Relaxed structures: P-3m1 HfS2(0001) on P42/nmc HfO2(101)

2 cells of HfS2(0001) on 1 of HfO2(101), with [11-20] along [010]; the film is strained by −0.4% and −1.8% in the plane and +0.8% along its normal. The learned potential PET-MAD placed the film on the substrate, for up to three pairs of terminations. DFT then relaxed up to 6 Å on each side of the interface, with the rest of the substrate held and the rest of the film rigid, and the same atoms of each slab alone.

The interface (22 Hf, 28 O and 16 S atoms), relaxed in r2SCAN+rVV10:
66
Lattice="3.5642 0 0 0 6.265 0 0 0 56" pbc="T T F"
O 1.766 5.683 6.877
O 0 2.238 7.08
Hf 1.776 1.302 7.711
Hf 0.012 4.524 7.808
O 1.786 3.644 8.392
O 3.558 0.114 8.637
O 1.778 1.509 9.779
O 0.002 4.261 10.041
Hf 1.781 3.38 10.637
Hf 0.001 0.277 10.681
O 1.782 5.679 11.264
O 0 2.149 11.531
O 1.782 3.565 12.722
O 0 0.022 13.006
Hf 0 2.3 13.596
Hf 1.782 5.433 13.596
O 1.782 1.446 14.187
O 0 4.168 14.471
O 1.782 5.593 15.653
O 0 2.05 15.937
Hf 1.782 1.196 16.528
Hf 0 4.328 16.528
O 1.782 3.474 17.118
O 0 6.196 17.402
O 1.782 1.356 18.584
O 0 4.077 18.868
Hf 0 0.091 19.459
Hf 1.782 3.223 19.459
O 1.782 5.502 20.049
O 0 1.959 20.334
O 1.783 3.372 21.524
O 0 6.12 21.795
Hf 3.563 2.14 22.416
Hf 1.782 5.25 22.375
O 1.781 1.261 23.019
O 0.002 4.021 23.26
O 1.784 5.404 24.418
O 3.563 1.9 24.662
Hf 1.779 1.014 25.25
Hf 0 4.218 25.321
O 1.782 3.277 25.939
O 0.004 6.111 26.138
S 1.79 1.033 28.547
S 0.007 4.159 28.567
Hf 0.008 2.081 30.017
Hf 1.79 5.211 30.014
S 0.007 0 31.466
S 1.79 3.131 31.47
S 1.785 1.053 34.457
S 0.003 4.185 34.457
Hf 0.005 2.102 35.912
Hf 1.787 5.234 35.912
S 0.004 0.021 37.366
S 1.786 3.153 37.366
S 1.785 1.053 40.39
S 0.003 4.185 40.39
Hf 0.005 2.102 41.845
Hf 1.787 5.234 41.845
S 0.004 0.021 43.299
S 1.786 3.153 43.299
S 1.782 1.073 46.309
S 0 4.205 46.309
Hf 0.001 2.127 47.762
Hf 1.783 5.26 47.762
S 0.003 0.041 49.216
S 1.785 3.174 49.216

The strained slab of P-3m1 HfS2(0001) alone (8 Hf and 16 S atoms), relaxed in r2SCAN+rVV10:
24
Lattice="3.5642 0 0 0 6.265 0 0 0 34.56" pbc="T T F"
S 1.794 1.015 6.95
S 0.011 4.146 6.949
Hf 0.013 2.065 8.405
Hf 1.793 5.199 8.402
S 1.792 3.119 9.855
S 0.008 6.25 9.856
S 1.796 1.041 12.852
S 0.014 4.173 12.852
Hf 0.017 2.09 14.306
Hf 1.799 5.222 14.306
S 0.015 0.009 15.76
S 1.798 3.141 15.76
S 1.796 1.041 18.785
S 0.014 4.173 18.785
Hf 0.017 2.09 20.239
Hf 1.799 5.222 20.239
S 0.015 0.009 21.693
S 1.798 3.141 21.693
S 1.793 1.061 24.703
S 0.011 4.194 24.703
Hf 0.012 2.115 26.156
Hf 1.795 5.247 26.156
S 0.014 0.029 27.611
S 1.796 3.162 27.611
